Relaxed surfaces of O17Ba14Ti2Cs2 (P4/nmm)

Miller indices refer to the conventional cell with roughly a = 5.5 Å, c = 58.2 Å. A slab's termination, or an adsorbate's site, needn't be the most stable one. Unless it was free, the lattice is the bulk crystal's, which may come from another functional.

A (001) slab (28 Ba, 4 Cs, 34 O and 4 Ti atoms, net moment 0.3 μB), relaxed in r2SCAN+rVV10 with the first 66 atoms held:
70
Lattice="5.5631 0 0 0 5.5631 0 0 0 71.4105" pbc="T T F"
O 4.172 4.172 13.722
Ba 4.172 1.391 14.233
Ba 1.391 4.172 14.233
O 1.391 1.391 14.525
O 4.172 1.391 16.856
O 1.391 4.172 16.856
Ba 1.391 1.391 17.025
Ba 4.172 4.172 16.993
O 4.172 4.172 19.552
O 1.391 1.391 19.769
Ba 4.172 1.391 19.758
Ba 1.391 4.172 19.758
O 4.172 1.391 22.408
O 1.391 4.172 22.408
Ba 1.391 1.391 22.514
Ba 4.172 4.172 22.515
O 2.785 2.785 24.434
O 5.56 2.785 24.434
O 2.785 5.56 24.434
O 5.56 5.56 24.434
Ti 4.172 1.391 24.45
Ti 1.391 4.172 24.45
Ba 1.391 1.391 26.389
O 4.172 1.391 26.431
O 1.391 4.172 26.431
Ba 4.172 4.172 26.392
O 1.391 1.391 29.179
Ba 4.172 1.391 29.167
Ba 1.391 4.172 29.167
O 4.172 4.172 29.184
Ba 1.391 1.391 31.903
O 4.172 1.391 31.904
O 1.391 4.172 31.904
Ba 4.172 4.172 31.904
O 1.391 1.391 34.623
Ba 4.172 1.391 34.64
Ba 1.391 4.172 34.64
O 4.172 4.172 34.628
Ba 1.391 1.391 37.415
O 4.172 1.391 37.376
O 1.391 4.172 37.376
Ba 4.172 4.172 37.419
O 0.003 0.003 39.373
O 2.778 0.003 39.373
Ti 4.172 1.391 39.357
O 0.003 2.778 39.373
O 2.778 2.778 39.373
Ti 1.391 4.172 39.357
Ba 1.391 1.391 41.292
Ba 4.172 4.172 41.294
O 4.172 1.391 41.399
O 1.391 4.172 41.399
Ba 4.172 1.391 44.049
Ba 1.391 4.172 44.049
O 4.172 4.172 44.039
O 1.391 1.391 44.256
Ba 1.391 1.391 46.815
Ba 4.172 4.172 46.782
O 4.172 1.391 46.952
O 1.391 4.172 46.952
O 4.172 4.172 49.283
Ba 4.172 1.391 49.574
Ba 1.391 4.172 49.574
O 1.391 1.391 50.085
Ba 1.391 1.391 52.536
Cs 4.172 4.172 55.617
Cs 1.391 1.391 8.052
Ba 4.172 4.172 11.273
Cs 1.391 1.391 59.212
Cs 4.172 4.172 63.09

A (100) slab (56 Ba, 8 Cs, 68 O and 8 Ti atoms, net moment 0.4 μB), relaxed in r2SCAN+rVV10 with the first 66 atoms held:
140
Lattice="5.5631 0 0 0 58.7084 0 0 0 27.5123" pbc="T T F"
Ba 1.391 -0.001 12.365
O 4.172 0 12.365
O 1.391 2.719 12.365
Ba 4.172 2.737 12.365
Ba 1.391 5.512 12.365
O 4.172 5.472 12.365
Ti 4.172 7.453 12.365
Ba 1.391 9.388 12.365
O 4.172 9.496 12.365
Ba 4.172 12.146 12.365
O 1.391 12.352 12.365
Ba 1.391 14.911 12.365
O 4.172 15.048 12.365
Ba 4.172 17.671 12.365
O 1.391 18.181 12.365
Ba 1.391 20.632 12.365
Cs 1.391 27.392 12.365
Cs 1.391 34.995 12.365
Ba 4.172 41.038 12.365
O 1.391 41.329 12.365
O 4.172 43.66 12.365
Ba 1.391 43.83 12.365
O 1.391 46.574 12.365
Ba 4.172 46.563 12.365
O 4.172 49.213 12.365
Ba 1.391 49.318 12.365
Ti 4.172 51.255 12.365
Ba 1.391 53.193 12.365
O 4.172 53.236 12.365
O 1.391 55.984 12.365
Ba 4.172 55.972 12.365
O 0.003 7.469 13.753
O 2.778 7.469 13.753
O 2.785 51.239 13.759
O 5.56 51.239 13.759
O 1.391 0 15.147
Ba 4.172 0.001 15.147
Ba 1.391 2.737 15.147
O 4.172 2.725 15.147
O 1.391 5.472 15.147
Ba 4.172 5.515 15.147
Ti 1.391 7.453 15.147
Ba 4.172 9.39 15.147
O 1.391 9.496 15.147
Ba 1.391 12.146 15.147
O 4.172 12.135 15.147
Ba 4.172 14.879 15.147
O 1.391 15.048 15.147
O 4.172 17.379 15.147
Ba 1.391 17.671 15.147
Cs 4.172 23.714 15.147
Cs 4.172 31.317 15.147
Ba 4.172 38.076 15.147
O 4.172 40.527 15.147
Ba 1.391 41.038 15.147
O 1.391 43.66 15.147
Ba 4.172 43.798 15.147
O 4.172 46.356 15.147
Ba 1.391 46.563 15.147
O 1.391 49.213 15.147
Ba 4.172 49.32 15.147
Ti 1.391 51.255 15.147
O 1.391 53.236 15.147
Ba 4.172 53.197 15.147
Ba 1.391 55.972 15.147
O 4.172 55.989 15.147
O 2.939 7.432 8.376
O 2.97 51.246 8.389
Ba 4.164 38.702 8.814
Cs 4.17 23.036 9.108
O 1.271 5.517 9.548
Ba 4.192 5.452 9.53
O 1.292 9.389 9.536
Ba 4.203 9.443 9.512
Cs 4.173 31.171 9.541
O 1.277 49.313 9.511
Ba 4.198 49.263 9.536
O 1.277 53.173 9.524
Ba 4.196 53.255 9.526
Ba 4.169 0.001 9.637
Ti 1.62 7.454 9.57
Ba 1.414 12.188 9.647
Ba 4.179 14.856 9.622
Ba 1.324 17.582 9.622
Ba 4.17 43.839 9.598
Ti 1.625 51.251 9.562
Ba 1.4 2.717 9.655
O 1.361 43.818 9.743
Ba 1.397 46.545 9.651
Ba 1.401 55.998 9.653
O 4.068 2.687 9.793
O 4.121 12.11 9.82
O 1.447 14.911 9.783
O 4.162 40.873 9.768
Ba 1.385 41.233 9.819
O 4.114 46.4 9.796
O 4.07 56.015 9.792
O 1.346 58.7 9.755
O 4.481 17.264 9.918
O 5.429 7.464 10.885
O 5.423 51.239 10.872
O 2.705 7.46 11.048
O 2.703 51.244 11.044
O 5.485 7.464 16.469
O 5.487 51.248 16.465
O 2.641 7.469 16.64
O 2.648 51.245 16.627
O 1.699 41.444 17.594
O 1.288 2.693 17.72
O 1.333 12.308 17.716
Ba 4.167 17.476 17.693
O 1.381 17.836 17.744
O 4.229 43.798 17.729
O 1.339 46.599 17.692
O 1.287 56.021 17.72
O 4.128 0.008 17.757
O 4.143 14.89 17.769
Ba 1.387 -0.001 17.875
Ba 4.183 2.71 17.859
Ba 4.178 12.163 17.861
Ba 1.388 14.869 17.915
Ba 4.105 41.126 17.89
Ba 1.397 43.852 17.891
Ba 4.196 46.52 17.865
Ti 4.402 51.254 17.942
Ba 4.181 55.991 17.858
Ba 1.415 5.454 17.986
O 4.058 5.536 17.989
Ti 4.406 7.458 17.95
Ba 1.416 9.446 17.976
O 4.058 9.396 18.001
Cs 1.391 27.537 17.971
Ba 1.421 49.265 18
O 4.074 49.319 17.976
O 4.052 53.192 17.964
Ba 1.41 53.256 17.983
Cs 1.389 35.672 18.404
Ba 1.383 20.006 18.698
O 0.188 7.462 19.123
O 0.157 51.276 19.136

A (001) slab (28 Ba, 4 Cs, 34 O and 4 Ti atoms, net moment 0.3 μB), relaxed in r2SCAN+rVV10:
70
Lattice="5.5631 0 0 0 5.5631 0 0 0 71.1632" pbc="T T F"
Cs 4.172 4.172 8.134
Cs 1.391 1.391 11.865
Ba 4.172 4.172 14.955
O 4.172 4.172 17.399
Ba 4.172 1.391 17.915
Ba 1.391 4.172 17.915
O 1.391 1.391 18.202
O 4.172 1.391 20.534
O 1.391 4.172 20.534
Ba 1.391 1.391 20.705
Ba 4.172 4.172 20.675
O 4.172 4.172 23.231
O 1.391 1.391 23.448
Ba 4.172 1.391 23.436
Ba 1.391 4.172 23.436
O 4.172 1.391 26.087
O 1.391 4.172 26.087
Ba 1.391 1.391 26.191
Ba 4.172 4.172 26.193
Ti 4.172 1.391 28.129
O 2.785 2.785 28.113
O 5.56 2.785 28.113
Ti 1.391 4.172 28.129
O 2.785 5.56 28.113
O 5.56 5.56 28.113
Ba 1.391 1.391 30.068
O 4.172 1.391 30.11
O 1.391 4.172 30.11
Ba 4.172 4.172 30.072
Ba 4.172 1.391 32.846
Ba 1.391 4.172 32.846
O 1.391 1.391 32.857
O 4.172 4.172 32.862
Ba 1.391 1.391 35.581
O 4.172 1.391 35.582
O 1.391 4.172 35.582
Ba 4.172 4.172 35.582
O 1.391 1.391 38.301
Ba 4.172 1.391 38.317
Ba 1.391 4.172 38.317
O 4.172 4.172 38.306
Ba 1.391 1.391 41.091
O 4.172 1.391 41.054
O 1.391 4.172 41.054
Ba 4.172 4.172 41.095
Ti 4.172 1.391 43.034
Ti 1.391 4.172 43.034
O 0.003 0.003 43.05
O 2.778 0.003 43.05
O 0.003 2.778 43.05
O 2.778 2.778 43.05
Ba 1.391 1.391 44.97
Ba 4.172 4.172 44.972
O 4.172 1.391 45.076
O 1.391 4.172 45.076
Ba 4.172 1.391 47.727
Ba 1.391 4.172 47.727
O 4.172 4.172 47.716
O 1.391 1.391 47.932
Ba 1.391 1.391 50.488
Ba 4.172 4.172 50.459
O 4.172 1.391 50.629
O 1.391 4.172 50.629
O 4.172 4.172 52.961
Ba 4.172 1.391 53.248
Ba 1.391 4.172 53.248
O 1.391 1.391 53.764
Ba 1.391 1.391 56.208
Cs 4.172 4.172 59.298
Cs 1.391 1.391 63.029

A (111) slab (84 Ba, 12 Cs, 102 O and 12 Ti atoms, net moment 1.2 μB), relaxed in r2SCAN+rVV10 with the first 82 atoms held:
210
Lattice="7.8674 0 0 3.9337 58.84 0 0 0 28.5354" pbc="T T F"
O 3.934 11.45 12.145
Ba 5.901 40.42 12.115
Ba 9.834 40.42 12.115
O 7.867 11.667 12.16
Ba 3.934 14.188 12.328
Ba 7.867 14.22 12.331
O 5.901 43.037 12.29
O 9.834 43.037 12.29
O 3.934 16.683 12.496
O 7.867 17.483 12.549
Ba 5.901 45.933 12.484
Ba 9.834 45.933 12.484
Ba 7.867 19.929 12.713
O 5.901 48.577 12.661
O 9.834 48.577 12.661
O 3.934 50.598 12.801
Ti 5.901 50.614 12.798
O 7.867 50.599 12.793
Ti 9.834 50.614 12.798
Cs 3.934 23.003 12.919
O 5.901 52.591 12.93
O 9.834 52.591 12.93
Ba 5.901 55.32 13.113
Ba 9.834 55.32 13.113
Cs 7.867 26.673 13.165
O 5.901 58.051 13.296
O 9.834 58.051 13.296
Cs 3.934 30.589 13.427
Ba 1.967 1.942 13.479
Ba 5.901 1.942 13.479
O 1.967 4.671 13.662
O 5.901 4.671 13.662
Cs 7.867 34.259 13.673
Ti 1.967 6.648 13.795
Ti 5.901 6.648 13.795
O 3.934 6.663 13.8
O 7.867 6.664 13.791
O 1.967 8.685 13.931
O 5.901 8.685 13.931
Ba 3.934 37.333 13.879
O 3.934 39.779 14.043
Ba 1.967 11.33 14.108
Ba 5.901 11.33 14.108
O 7.867 40.579 14.097
O 1.967 14.225 14.302
O 5.901 14.225 14.302
Ba 3.934 43.042 14.262
Ba 7.867 43.074 14.264
O 3.934 45.595 14.433
O 7.867 45.812 14.447
Ba 1.967 16.842 14.478
Ba 5.901 16.842 14.478
Ba 3.934 48.552 14.631
Ba 7.867 48.551 14.631
O 5.896 50.467 14.759
O 9.839 50.467 14.759
Ba 3.934 52.42 14.89
Ba 7.867 52.417 14.89
O 3.934 55.206 15.077
O 7.867 55.201 15.077
Ba 3.934 57.92 15.259
Ba 7.867 57.919 15.259
O 3.934 1.793 15.44
O 7.867 1.798 15.441
Ba 3.934 4.579 15.627
Ba 7.867 4.582 15.627
O 1.971 6.532 15.758
O 5.896 6.532 15.758
Ba 3.934 8.447 15.886
Ba 7.867 8.449 15.886
Ba 5.901 40.157 16.04
Ba 9.834 40.157 16.04
O 7.867 11.187 16.07
O 3.934 11.404 16.084
O 5.901 42.774 16.215
O 9.834 42.774 16.215
Ba 7.867 13.925 16.253
Ba 3.934 13.957 16.256
O 7.867 16.42 16.421
Ba 5.901 45.67 16.409
Ba 9.834 45.67 16.409
O 3.934 17.22 16.474
Ba 8.989 41.209 8.407
Ba 5.14 40.079 8.505
Ba 5.858 46.612 8.47
Ba 9.789 46.185 8.556
Cs 7.918 23.234 8.774
O 9.652 43.63 8.796
O 5.859 48.925 8.768
O 9.792 48.972 8.789
O 3.89 50.914 8.795
O 7.808 50.916 8.794
Ba 3.962 20.06 8.928
Ti 9.883 50.895 8.93
Ti 5.945 50.967 8.94
O 5.864 52.843 9.05
O 6.227 42.076 9.062
O 9.799 52.873 9.072
Cs 4.013 26.946 9.223
Ba 9.83 55.588 9.204
Ba 5.898 55.658 9.198
O 3.947 17.886 9.411
Cs 4.144 34.652 9.364
Cs 7.989 30.867 9.517
Ba 5.903 2.186 9.553
Ba 1.969 2.297 9.567
O 5.9 58.169 9.638
O 9.833 58.411 9.651
O 1.997 4.951 9.793
O 5.933 5.011 9.776
O 7.921 6.949 9.79
O 3.977 6.955 9.784
O 3.229 40.815 9.808
Ti 1.915 6.947 9.937
Ti 5.848 6.936 9.931
O 1.988 8.889 10.083
O 5.944 8.915 10.092
Ba 8.158 37.464 10.127
Ba 3.942 43.257 10.166
O 3.958 46.094 10.179
Ba 1.967 11.635 10.326
Ba 5.894 11.625 10.32
O 7.723 46.123 10.252
O 7.87 39.736 10.433
Ba 7.743 43.499 10.484
Ba 2.086 16.796 10.603
Ba 5.804 16.789 10.604
Ba 3.916 48.86 10.6
Ba 7.873 48.866 10.603
O 1.944 14.157 10.69
O 5.924 14.17 10.693
O 5.894 50.759 10.805
O 9.835 50.763 10.814
Ba 3.924 52.709 10.855
Ba 7.881 52.71 10.855
O 3.904 55.469 10.869
O 7.89 55.47 10.87
O 3.915 2.129 11.218
O 7.89 2.127 11.217
Ba 3.936 58.21 11.232
Ba 7.864 58.211 11.232
Ba 3.935 4.878 11.566
Ba 7.858 4.876 11.566
O 1.963 6.795 11.813
O 5.903 6.802 11.814
Ba 3.932 8.715 11.872
Ba 7.86 8.723 11.872
Ba 3.936 19.627 16.506
O 5.908 48.366 16.738
O 9.827 48.366 16.738
O 3.934 50.355 16.806
O 7.867 50.364 16.802
Ti 5.903 50.342 16.916
Ti 9.832 50.342 16.915
O 5.901 52.34 16.999
O 9.834 52.34 16.999
Cs 3.886 26.322 17.144
Ba 5.897 55.051 17.08
Ba 9.837 55.051 17.079
Cs 7.818 30.504 17.397
O 3.933 40.569 17.427
Ba 1.972 1.659 17.452
Ba 5.895 1.659 17.452
Cs 7.837 22.38 17.472
O 5.901 57.761 17.466
O 9.834 57.761 17.466
O 1.965 4.369 17.725
O 5.903 4.369 17.725
O 3.934 6.357 17.8
O 7.867 6.355 17.8
O 7.868 40.384 17.846
Ti 1.968 6.341 17.906
Ti 5.9 6.341 17.906
O 1.97 8.332 18.013
O 5.898 8.331 18.013
Ba 1.976 10.989 17.974
Ba 5.893 10.988 17.974
Ba 7.867 42.97 18.014
O 7.867 45.641 17.996
O 3.934 45.775 17.962
Ba 3.933 42.794 18.079
Cs 3.862 35.142 18.3
O 1.831 13.758 18.395
O 6.04 13.754 18.396
Ba 1.938 16.543 18.414
Ba 5.933 16.549 18.414
Ba 7.867 48.177 18.547
Ba 3.934 48.192 18.571
O 3.933 54.911 18.677
O 7.868 54.962 18.682
O 5.916 50.238 18.789
O 9.818 50.238 18.789
Ba 3.934 52.285 18.819
Ba 7.868 52.285 18.812
O 3.934 1.64 19.05
O 7.868 1.582 19.046
Ba 7.867 57.612 19.137
Ba 3.934 57.651 19.137
O 3.936 15.833 19.4
Ba 7.867 4.153 19.538
Ba 3.934 4.167 19.554
O 3.934 10.82 19.57
O 7.868 10.815 19.653
Ba 7.882 39.132 19.662
O 1.959 6.209 19.784
O 5.908 6.209 19.784
Ba 7.867 8.211 19.831
Ba 3.934 8.255 19.83
Ba 7.869 13.192 20.108
Ba 3.937 13.519 20.052

A (111) slab (84 Ba, 12 Cs, 102 O and 12 Ti atoms, net moment 0.9 μB), relaxed in r2SCAN+rVV10 with the first 76 atoms held:
210
Lattice="7.8674 0 0 3.9337 58.84 0 0 0 28.1547" pbc="T T F"
O 3.934 55.732 11.933
O 7.867 55.727 11.933
Ba 3.934 58.446 12.115
Ba 7.867 58.445 12.115
O 3.934 2.319 12.297
O 7.867 2.324 12.297
Ba 3.934 5.105 12.483
Ba 7.867 5.108 12.484
O 1.971 7.058 12.614
O 5.896 7.058 12.614
Ba 3.934 8.973 12.743
Ba 7.867 8.974 12.743
O 7.867 11.713 12.926
O 3.934 11.93 12.941
Ba 5.901 40.683 12.896
Ba 9.834 40.683 12.896
Ba 3.934 14.483 13.112
Ba 7.867 14.451 13.11
O 5.901 43.3 13.071
O 9.834 43.3 13.071
O 7.867 16.946 13.277
O 3.934 17.746 13.33
Ba 5.901 46.196 13.265
Ba 9.834 46.196 13.265
O 5.901 48.84 13.443
O 9.834 48.84 13.443
Ba 3.934 20.192 13.494
O 3.934 50.862 13.574
Ti 5.901 50.877 13.579
O 7.867 50.861 13.582
Ti 9.834 50.877 13.579
Cs 7.867 23.266 13.7
O 5.901 52.854 13.712
O 9.834 52.854 13.712
Cs 3.934 26.936 13.946
Ba 5.901 55.583 13.894
Ba 9.834 55.583 13.894
O 5.901 58.314 14.077
O 9.834 58.314 14.077
Cs 7.867 30.852 14.209
Ba 1.967 2.205 14.26
Ba 5.901 2.205 14.26
O 1.967 4.934 14.443
O 5.901 4.934 14.443
Cs 3.934 34.522 14.454
Ti 1.967 6.911 14.576
O 3.934 6.927 14.572
Ti 5.901 6.911 14.576
O 7.867 6.926 14.581
O 1.967 8.948 14.712
O 5.901 8.948 14.712
Ba 7.867 37.596 14.66
O 7.867 40.042 14.824
Ba 1.967 11.593 14.889
Ba 5.901 11.593 14.889
O 3.934 40.842 14.878
Ba 3.934 43.337 15.045
Ba 7.867 43.305 15.043
O 1.967 14.488 15.083
O 5.901 14.488 15.083
O 7.867 45.858 15.214
O 3.934 46.075 15.229
Ba 1.967 17.105 15.259
Ba 5.901 17.105 15.259
Ba 3.934 48.814 15.412
Ba 7.867 48.815 15.412
O 5.905 50.73 15.54
O 9.83 50.73 15.54
Ba 3.934 52.68 15.671
Ba 7.867 52.683 15.671
O 3.934 55.464 15.858
O 7.867 55.469 15.858
Ba 3.934 58.182 16.04
Ba 7.867 58.183 16.04
O 3.934 2.061 16.222
O 7.867 2.056 16.222
Ba 7.94 18.356 7.587
Ba 7.861 0.158 8.37
Ba 3.933 5.438 8.454
Ba 7.867 5.229 8.607
O 1.908 7.333 8.604
O 5.959 7.333 8.604
O 7.866 2.564 8.716
O 3.933 3.146 8.845
Ba 3.934 9.336 8.828
Ba 7.867 9.31 8.823
Cs 4.146 22.082 8.942
Ba 10.629 41.478 9.17
O 7.867 11.857 9.349
Ba 7.868 14.434 9.258
Ba 3.929 14.599 9.274
Ba 6.617 40.357 9.293
Ba 9.876 46.479 9.346
Ba 5.935 46.854 9.256
O 3.934 11.803 9.374
O 7.884 17.108 9.407
O 10.001 43.878 9.557
O 5.868 49.151 9.561
O 9.805 49.175 9.585
O 3.898 51.138 9.58
O 7.807 51.14 9.574
Ti 9.901 51.135 9.717
Ti 5.957 51.203 9.729
O 5.592 42.389 9.814
O 5.866 53.077 9.862
O 9.802 53.06 9.868
O 3.927 16.855 10.025
Cs 7.776 27.046 9.992
Cs 7.643 34.92 10.112
Ba 9.846 55.748 10.089
Ba 5.896 55.77 10.1
O 5.647 58.292 10.146
O 10.085 58.288 10.147
Ba 2.063 2.441 10.267
Ba 5.803 2.442 10.269
Cs 3.805 31.101 10.315
O 1.906 5.216 10.411
O 5.961 5.216 10.411
Ti 1.955 7.177 10.481
Ti 5.912 7.177 10.481
O 3.934 7.171 10.573
O 7.867 7.22 10.61
O 8.548 41.068 10.598
O 1.986 9.17 10.669
O 5.881 9.17 10.669
Ba 3.617 37.745 10.873
Ba 7.853 43.528 10.949
O 7.833 46.343 10.946
Ba 1.97 11.808 10.963
Ba 5.897 11.809 10.964
O 1.904 14.576 11.039
O 5.962 14.58 11.028
O 4.074 46.369 11.022
Ba 5.96 17.335 11.219
O 3.945 40.013 11.178
Ba 1.908 17.328 11.251
Ba 4.05 43.755 11.254
Ba 3.934 49.108 11.407
Ba 7.889 49.108 11.393
O 5.905 51.001 11.59
O 9.835 50.998 11.599
Ba 3.929 52.936 11.692
Ba 7.887 52.934 11.686
Ba 3.914 4.855 16.469
Ba 7.872 4.852 16.463
O 1.966 6.79 16.556
O 5.896 6.787 16.565
Ba 7.867 8.68 16.748
Ba 3.912 8.681 16.762
Ba 7.752 14.033 16.901
Ba 5.841 40.453 16.936
Ba 9.893 40.46 16.904
O 7.856 17.775 16.977
O 7.727 11.419 17.133
O 5.839 43.208 17.126
O 9.897 43.212 17.116
O 3.968 11.445 17.209
Ba 3.948 14.26 17.206
Ba 5.904 45.979 17.19
Ba 9.831 45.98 17.192
Ba 8.184 20.043 17.282
O 5.92 48.618 17.486
O 9.815 48.618 17.486
O 3.934 50.568 17.544
O 3.253 16.72 17.556
O 7.867 50.617 17.582
Ti 5.889 50.611 17.674
Ti 9.846 50.612 17.674
O 5.84 52.572 17.743
O 9.895 52.572 17.743
Cs 7.996 26.687 17.839
Ba 5.998 55.346 17.886
Ba 9.738 55.347 17.887
Cs 4.159 22.869 18.043
O 5.65 58.34 18.008
O 10.088 58.336 18.008
Ba 1.955 2.04 18.066
Ba 5.905 2.018 18.055
O 7.874 40.933 18.13
Cs 4.025 30.742 18.163
O 1.999 4.728 18.287
O 5.936 4.711 18.293
O 6.209 15.399 18.341
Ti 5.844 6.585 18.426
Ti 1.9 6.654 18.437
O 3.994 6.648 18.581
O 7.903 6.65 18.575
O 1.996 8.613 18.57
O 5.933 8.637 18.594
O 1.8 13.911 18.598
O 3.918 40.68 18.748
Ba 1.925 11.31 18.809
O 3.934 45.932 18.806
O 7.867 45.985 18.781
Ba 5.866 10.934 18.899
Ba 5.184 17.431 18.861
Ba 7.872 43.189 18.881
Ba 3.933 43.354 18.897
Ba 1.172 16.31 18.985
Cs 7.655 35.707 19.213
Ba 3.934 48.478 19.331
Ba 7.867 48.452 19.326
O 7.868 54.642 19.31
O 3.935 55.224 19.439
Ba 3.934 52.559 19.548
O 5.842 50.455 19.551
O 9.893 50.455 19.551
Ba 7.868 52.35 19.7
Ba 3.94 57.63 19.784
Ba 3.861 39.432 20.568

A (112) slab (84 Ba, 12 Cs, 102 O and 12 Ti atoms, net moment 3.3 μB), relaxed in r2SCAN+rVV10 with the first 76 atoms held:
210
Lattice="7.8674 0 0 0 59.2332 0 0 0 28.1386" pbc="T T F"
Ba 0 12.918 12.147
Ba 0 42.135 12.093
Ba 3.934 42.103 12.089
O 1.967 57.143 12.12
O 5.901 57.143 12.12
Ba 3.934 12.95 12.151
O 3.934 44.64 12.429
Ba 1.967 0.623 12.483
Ba 5.901 0.623 12.483
O 0 15.397 12.479
O 0 44.855 12.458
O 3.934 16.192 12.585
O 1.967 3.334 12.847
O 5.901 3.334 12.847
Ba 0 47.575 12.822
Ba 3.934 47.577 12.822
Ba 3.934 18.621 12.911
O 0 5.313 13.116
Ti 1.967 5.297 13.11
O 3.934 5.314 13.108
Ti 5.901 5.297 13.11
O 1.971 49.479 13.077
O 5.896 49.479 13.077
Cs 0 21.675 13.32
Ba 0 51.416 13.337
Ba 3.934 51.419 13.337
O 1.967 7.322 13.381
O 5.901 7.322 13.381
Ba 1.967 9.948 13.733
Ba 5.901 9.948 13.733
Ba 1.967 39.107 13.672
Ba 5.901 39.107 13.672
O 0 54.182 13.707
O 3.934 54.187 13.708
Cs 3.934 25.32 13.809
O 1.967 41.706 14.02
O 5.901 41.706 14.02
O 1.967 12.825 14.119
O 5.901 12.825 14.119
Ba 0 56.881 14.069
Ba 3.934 56.883 14.069
Cs 0 29.211 14.33
O 0 0.344 14.43
O 3.934 0.349 14.431
Ba 1.967 44.583 14.406
Ba 5.901 44.583 14.406
Ba 1.967 15.424 14.467
Ba 5.901 15.424 14.467
Ba 0 3.112 14.801
Ba 3.934 3.115 14.802
Cs 3.934 32.856 14.818
O 1.967 47.209 14.758
O 5.901 47.209 14.758
O 0 49.217 15.031
Ti 1.967 49.234 15.029
O 3.934 49.218 15.022
Ti 5.901 49.234 15.029
O 1.962 5.052 15.061
O 5.905 5.052 15.061
Ba 0 35.91 15.228
Ba 0 6.954 15.316
Ba 3.934 6.956 15.316
O 1.967 51.197 15.292
O 5.901 51.197 15.292
O 0 38.339 15.553
O 3.934 9.676 15.681
O 0 9.891 15.71
O 3.934 39.134 15.66
Ba 1.967 53.908 15.655
Ba 5.901 53.908 15.655
Ba 0 12.428 16.05
Ba 3.934 12.396 16.045
Ba 0 41.581 15.988
Ba 3.934 41.613 15.992
O 1.967 56.621 16.019
O 5.901 56.621 16.019
Ba 0.001 42.83 8.386
Ba 3.937 13.449 8.471
Ba 5.898 1.184 8.71
Ba 1.965 1.517 8.655
Ba 3.933 48.191 8.826
O 5.899 58.035 8.815
O 0.001 45.172 8.88
O 2.005 3.847 9.013
O 5.944 3.945 9.016
Ba 7.821 19.328 9.032
Ba 0.002 47.997 8.969
O 3.968 5.85 9.135
O 0.071 5.853 9.129
O 3.933 45.857 9.061
O 1.905 50.049 9.1
O 5.963 50.049 9.1
O 3.927 15.571 9.181
Ti 5.835 5.827 9.273
Ti 1.918 5.881 9.289
Cs 3.911 22.503 9.345
O 7.857 17.206 9.441
O 2.01 7.752 9.537
Ba 0 52.042 9.461
Ba 3.933 52.059 9.475
O 5.936 7.768 9.553
Ba 1.947 10.375 9.895
Ba 5.915 10.353 9.878
Cs 0 26.127 9.95
Ba 1.872 39.584 9.957
Ba 6.002 39.587 9.957
O 3.946 54.481 10.131
O 7.855 54.501 10.138
Ba 4.042 57.112 10.102
Ba 7.766 57.115 10.098
Cs 7.845 33.848 10.224
O 1.774 41.994 10.183
O 6.099 42.005 10.181
O 0.124 0.991 10.292
O 3.806 0.985 10.291
O 2.167 12.946 10.305
O 5.7 12.965 10.308
Cs 3.906 30.023 10.413
Ba 2.054 45.1 10.417
Ba 5.814 45.096 10.415
Ba 1.884 15.907 10.531
Ba 5.971 15.895 10.536
O 1.906 47.807 10.741
O 5.961 47.807 10.742
Ba 3.94 3.687 10.828
Ba 7.855 3.694 10.821
O 3.934 49.749 11.049
Ti 1.956 49.785 10.971
Ti 5.912 49.778 10.97
O 1.97 5.578 11.141
O 0 49.798 11.093
O 5.895 5.584 11.152
Ba 7.852 7.474 11.342
O 1.982 51.741 11.286
O 5.885 51.739 11.288
Ba 3.94 7.49 11.352
Ba 3.959 36.382 11.517
O 0 10.2 11.593
O 3.931 38.844 11.647
O 3.929 10.273 11.665
O 0.004 39.531 11.674
Ba 1.965 54.443 11.771
Ba 5.904 54.377 11.794
Ba 5.897 0.154 16.345
Ba 1.969 0.088 16.367
O 3.93 15 16.465
O 0.003 15.687 16.492
O 0.004 44.258 16.474
O 3.933 44.331 16.545
Ba 7.842 18.149 16.622
Ba 7.861 47.041 16.787
Ba 3.949 47.057 16.796
O 1.951 2.79 16.852
O 5.916 2.792 16.851
O 3.934 4.733 17.046
O 5.906 48.947 16.987
O 1.964 48.953 16.997
O 0 4.782 17.089
Ti 1.978 4.746 17.168
Ti 5.889 4.753 17.169
Ba 3.946 50.837 17.318
Ba 7.861 50.844 17.31
O 2.027 6.724 17.398
O 5.84 6.724 17.397
Ba 2.05 38.624 17.608
Ba 5.83 38.636 17.602
Ba 1.88 9.431 17.722
Ba 5.987 9.435 17.724
Cs 0.027 24.508 17.725
O 1.767 41.585 17.834
O 6.101 41.566 17.83
O 0.128 53.546 17.848
O 3.81 53.54 17.847
Cs 3.956 20.683 17.915
O 3.946 0.03 18.001
O 7.855 0.05 18.008
O 2.16 12.537 17.956
O 5.702 12.526 17.958
Ba 4.036 56.649 18.04
Ba 7.759 56.652 18.037
Ba 2.062 14.947 18.181
Ba 5.799 14.944 18.182
Cs 3.934 28.404 18.188
Ba 1.987 44.156 18.244
Ba 5.886 44.178 18.261
O 1.923 46.779 18.602
O 5.865 46.763 18.585
Ba 0 2.472 18.664
Ba 3.934 2.489 18.677
O 3.944 37.325 18.697
Cs 0.023 32.028 18.793
Ti 2.015 48.65 18.85
Ti 5.966 48.704 18.866
O 2.029 4.482 19.039
O 5.839 4.482 19.038
O 0.007 38.96 18.957
O 3.863 48.678 19.01
O 7.833 48.681 19.004
O 0 8.674 19.078
Ba 3.98 35.203 19.107
O 5.857 50.585 19.122
O 1.929 50.684 19.125
Ba 3.932 6.534 19.169
Ba 0.001 6.34 19.313
O 3.933 9.359 19.259
O 5.902 55.729 19.324
Ba 5.903 53.347 19.428
Ba 1.968 53.014 19.484
Ba 7.864 41.082 19.668
Ba 3.932 11.701 19.753
